Relaxed crystal structures

Sc6Ti2O13 (Amm2), relaxed in r2SCAN:
{"group": "Amm2", "cell": {"a": 13.455, "b": 3.893, "c": 10.181}, "sites": [["Sc", "2a", 0, 0, 0.194], ["Sc", "4c", 0.1439, 0, 0.8584], ["Ti", "4c", 0.2327, 0, 0.1309], ["Sc", "4c", 0.3793, 0, 0.7995], ["Sc", "2b", 0.5, 0, 0.1088], ["O", "2a", 0, 0, 0.7686], ["O", "4c", 0.1068, 0, 0.0496], ["O", "4c", 0.1417, 0, 0.2985], ["O", "4c", 0.2843, 0, 0.9625], ["O", "4c", 0.2415, 0, 0.6808], ["O", "4c", 0.3693, 0, 0.2274], ["O", "2b", 0.5, 0, 0.9186], ["O", "2b", 0.5, 0, 0.6614]]}

Sc2O3 (Amm2), relaxed in r2SCAN:
{"group": "Amm2", "cell": {"a": 3.32, "b": 4.031, "c": 10.273}, "sites": [["Sc", "2a", 0, 0, 0.107], ["Sc", "2b", 0.5, 0, 0.7896], ["O", "2a", 0, 0, 0.9152], ["O", "2a", 0, 0, 0.6522], ["O", "2b", 0.5, 0, 0.2239]]}

Sc4TiO8 (Amm2), relaxed in r2SCAN:
{"group": "Amm2", "cell": {"a": 16.708, "b": 3.924, "c": 10.198}, "sites": [["Sc", "2a", 0, 0, 0], ["Sc", "2b", 0.5, 0, 0.2213], ["Sc", "4c", 0.0966, 0, 0.3099], ["Sc", "4c", 0.2832, 0, 0.2498], ["Sc", "4c", 0.4026, 0, 0.9094], ["Ti", "4c", 0.2154, 0, 0.9764], ["O", "2a", 0, 0, 0.1902], ["O", "2a", 0, 0, 0.4481], ["O", "2b", 0.5, 0, 0.0301], ["O", "2b", 0.5, 0, 0.7705], ["O", "4c", 0.1049, 0, 0.8808], ["O", "4c", 0.1726, 0, 0.1448], ["O", "4c", 0.2073, 0, 0.4283], ["O", "4c", 0.285, 0, 0.8088], ["O", "4c", 0.3176, 0, 0.0587], ["O", "4c", 0.3973, 0, 0.3383]]}

Sc2O3 (Pna21), relaxed in r2SCAN:
{"group": "Pna2_1", "cell": {"a": 5.402, "b": 9.164, "c": 9.943}, "sites": [["Sc", "4a", 0.1923, 0.1537, 0.5807], ["Sc", "4a", 0.6822, 0.0338, 0.7986], ["Sc", "4a", 0.1998, 0.1415, -0.0003], ["Sc", "4a", 0.8136, 0.1608, 0.3064], ["O", "4a", 0.987, 0.3282, 0.4264], ["O", "4a", 0.5198, 0.4832, 0.4304], ["O", "4a", 0.6545, 0.9916, 0.2082], ["O", "4a", 0.1576, 0.1606, 0.199], ["O", "4a", 0.8479, 0.1655, 0.6665], ["O", "4a", 0.5447, 0.1758, 0.9413]]}

Sc2Ti2O7 (Cm), relaxed in r2SCAN:
{"group": "Cm", "cell": {"a": 10.051, "b": 3.749, "c": 7.188, "beta": 92.23}, "sites": [["Sc", "2a", 0.19, 0, 0], ["Sc", "2a", 0.1579, 0, 0.4691], ["Ti", "2a", 0.8784, 0, 0.2732], ["Ti", "2a", 0.8649, 0, 0.7351], ["O", "2a", 0.7724, 0, 1.0019], ["O", "2a", 0.0493, 0, 0.2044], ["O", "2a", 0.0222, 0, 0.8413], ["O", "2a", 0.3212, 0, 0.2578], ["O", "2a", 0.2982, 0, 0.7352], ["O", "2a", 0.9617, 0, 0.5108], ["O", "2a", 0.7209, 0, 0.48]]}

Sc6Ti2O13 (Amm2), relaxed in LDA:
{"group": "Amm2", "cell": {"a": 13.131, "b": 3.867, "c": 10.125}, "sites": [["Sc", "2a", 0, 0, 0.194], ["Sc", "4c", 0.142, 0, 0.8657], ["Sc", "4c", 0.2374, 0, 0.1478], ["Ti", "4c", 0.3794, 0, 0.8161], ["Sc", "2b", 0.5, 0, 0.1228], ["O", "2a", 0, 0, 0.7698], ["O", "4c", 0.1073, 0, 0.0513], ["O", "4c", 0.1397, 0, 0.308], ["O", "4c", 0.3004, 0, 0.9599], ["O", "4c", 0.2594, 0, 0.7041], ["O", "4c", 0.3834, 0, 0.2616], ["O", "2b", 0.5, 0, 0.9253], ["O", "2b", 0.5, 0, 0.6736]]}

Sc4TiO8 (Amm2), relaxed in r2SCAN:
{"group": "Amm2", "cell": {"a": 16.567, "b": 3.928, "c": 10.211}, "sites": [["Sc", "2a", 0, 0, 0], ["Sc", "2b", 0.5, 0, 0.4308], ["Sc", "4c", 0.1099, 0, 0.3237], ["Sc", "4c", 0.1939, 0, 0.0294], ["Sc", "4c", 0.3837, 0, 0.0946], ["Ti", "4c", 0.3125, 0, 0.3687], ["O", "2a", 0, 0, 0.4245], ["O", "2b", 0.5, 0, 0.0045], ["O", "4c", 0.091, 0, 0.1352], ["O", "4c", 0.1085, 0, 0.8756], ["O", "4c", 0.2061, 0, 0.4662], ["O", "4c", 0.2655, 0, 0.2027], ["O", "4c", 0.3075, 0, 0.9173], ["O", "4c", 0.3862, 0, 0.5365], ["O", "4c", 0.4138, 0, 0.2853]]}

Sc4TiO8 (Amm2), relaxed in r2SCAN:
{"group": "Amm2", "cell": {"a": 16.787, "b": 3.925, "c": 10.175}, "sites": [["Sc", "2a", 0, 0, 0], ["Sc", "2b", 0.5, 0, 0.4144], ["Sc", "4c", 0.1044, 0, 0.3194], ["Sc", "4c", 0.1956, 0, 0.0142], ["Ti", "4c", 0.3836, 0, 0.0849], ["Sc", "4c", 0.3146, 0, 0.3574], ["O", "2a", 0, 0, 0.4274], ["O", "2b", 0.5, 0, -0.0114], ["O", "4c", 0.0949, 0, 0.1282], ["O", "4c", 0.1039, 0, 0.8676], ["O", "4c", 0.2023, 0, 0.4465], ["O", "4c", 0.2799, 0, 0.1652], ["O", "4c", 0.3143, 0, 0.9167], ["O", "4c", 0.3936, 0, 0.5346], ["O", "4c", 0.4212, 0, 0.2539]]}

Sc4TiO8 (Cm), relaxed in r2SCAN:
{"group": "Cm", "cell": {"a": 10.208, "b": 3.929, "c": 16.599, "beta": 91.99}, "sites": [["Sc", "2a", 0, 0, 0], ["Sc", "2a", 0.4187, 0, 0.5042], ["Sc", "2a", 0.314, 0, 0.0969], ["Sc", "2a", 0.0052, 0, 0.1963], ["Ti", "2a", 0.0828, 0, 0.3862], ["Sc", "2a", 0.3517, 0, 0.3162], ["Sc", "2a", 0.3273, 0, 0.8832], ["Sc", "2a", 0.0394, 0, 0.81], ["Sc", "2a", 0.0925, 0, 0.6166], ["Ti", "2a", 0.3754, 0, 0.6925], ["O", "2a", 0.4284, 0, -0.0055], ["O", "2a", 0.9925, 0, 0.5015], ["O", "2a", 0.1232, 0, 0.1003], ["O", "2a", 0.8634, 0, 0.0979], ["O", "2a", 0.4341, 0, 0.2017], ["O", "2a", 0.1577, 0, 0.2835], ["O", "2a", 0.9112, 0, 0.3159], ["O", "2a", 0.5335, 0, 0.3959], ["O", "2a", 0.2541, 0, 0.4264], ["O", "2a", 0.1438, 0, 0.9159], ["O", "2a", 0.8809, 0, 0.8864], ["O", "2a", 0.4819, 0, 0.7952], ["O", "2a", 0.2174, 0, 0.7457], ["O", "2a", 0.9253, 0, 0.6951], ["O", "2a", 0.5363, 0, 0.6149], ["O", "2a", 0.2825, 0, 0.5933]]}

Sc6Ti2O13 (Cm), relaxed in r2SCAN:
{"group": "Cm", "cell": {"a": 10.176, "b": 3.896, "c": 13.441, "beta": 91.12}, "sites": [["Sc", "2a", 0.3237, 0, 0], ["Sc", "2a", 0.0064, 0, 0.1315], ["Sc", "2a", 0.346, 0, 0.2775], ["Ti", "2a", 0.0763, 0, 0.3667], ["Sc", "2a", 0.409, 0, 0.5117], ["Sc", "2a", 0.0791, 0, 0.6539], ["Ti", "2a", 0.3547, 0, 0.7444], ["Sc", "2a", 0.0228, 0, 0.8906], ["O", "2a", 0.1345, 0, 0.0167], ["O", "2a", 0.8756, 0, 0.0005], ["O", "2a", 0.4314, 0, 0.1337], ["O", "2a", 0.1534, 0, 0.2388], ["O", "2a", 0.9065, 0, 0.276], ["O", "2a", 0.5263, 0, 0.3768], ["O", "2a", 0.2471, 0, 0.4141], ["O", "2a", 0.9838, 0, 0.5071], ["O", "2a", 0.2691, 0, 0.6196], ["O", "2a", 0.5199, 0, 0.6502], ["O", "2a", 0.9049, 0, 0.7505], ["O", "2a", 0.1891, 0, 0.7993], ["O", "2a", 0.4559, 0, 0.8766]]}

Sc6Ti2O13 (Amm2), relaxed in LDA:
{"group": "Amm2", "cell": {"a": 13.328, "b": 3.851, "c": 10.073}, "sites": [["Ti", "2a", 0, 0, 0.18], ["Sc", "4c", 0.1397, 0, 0.855], ["Sc", "4c", 0.2309, 0, 0.1348], ["Sc", "4c", 0.3754, 0, 0.8069], ["Ti", "2b", 0.5, 0, 0.1215], ["O", "2a", 0, 0, 0.7362], ["O", "4c", 0.095, 0, 0.0449], ["O", "4c", 0.1237, 0, 0.2971], ["O", "4c", 0.2788, 0, 0.9504], ["O", "4c", 0.2457, 0, 0.6952], ["O", "4c", 0.3838, 0, 0.2291], ["O", "2b", 0.5, 0, 0.9424], ["O", "2b", 0.5, 0, 0.6578]]}

Sc4Ti3O12 (R3m), relaxed in r2SCAN:
{"group": "R3m", "cell": {"a": 6.591, "c": 18.156}, "sites": [["Sc", "3a", 0, 0, 0.505], ["Sc", "9b", 0.8317, 0.1683, 0.1624], ["Ti", "9b", 0.503, 0.497, 0.0024], ["O", "9b", 0.4884, 0.5116, 0.1126], ["O", "9b", 0.5037, 0.4963, 0.8974], ["O", "3a", 0, 0, 0.1263], ["O", "3a", 0, 0, 0.8749], ["O", "3a", 0, 0, 0.3346], ["O", "9b", 0.8186, 0.1814, 0.0114]]}

Sc4TiO8 (Amm2), relaxed in LDA:
{"group": "Amm2", "cell": {"a": 16.308, "b": 3.877, "c": 10.091}, "sites": [["Sc", "2a", 0, 0, 0], ["Sc", "2b", 0.5, 0, 0.4353], ["Sc", "4c", 0.1105, 0, 0.3251], ["Sc", "4c", 0.1938, 0, 0.0318], ["Sc", "4c", 0.3833, 0, 0.0983], ["Ti", "4c", 0.3125, 0, 0.3725], ["O", "2a", 0, 0, 0.4247], ["O", "2b", 0.5, 0, 0.0087], ["O", "4c", 0.0905, 0, 0.1367], ["O", "4c", 0.1087, 0, 0.8775], ["O", "4c", 0.2058, 0, 0.469], ["O", "4c", 0.2651, 0, 0.205], ["O", "4c", 0.3077, 0, 0.9202], ["O", "4c", 0.3861, 0, 0.5394], ["O", "4c", 0.4144, 0, 0.2882]]}
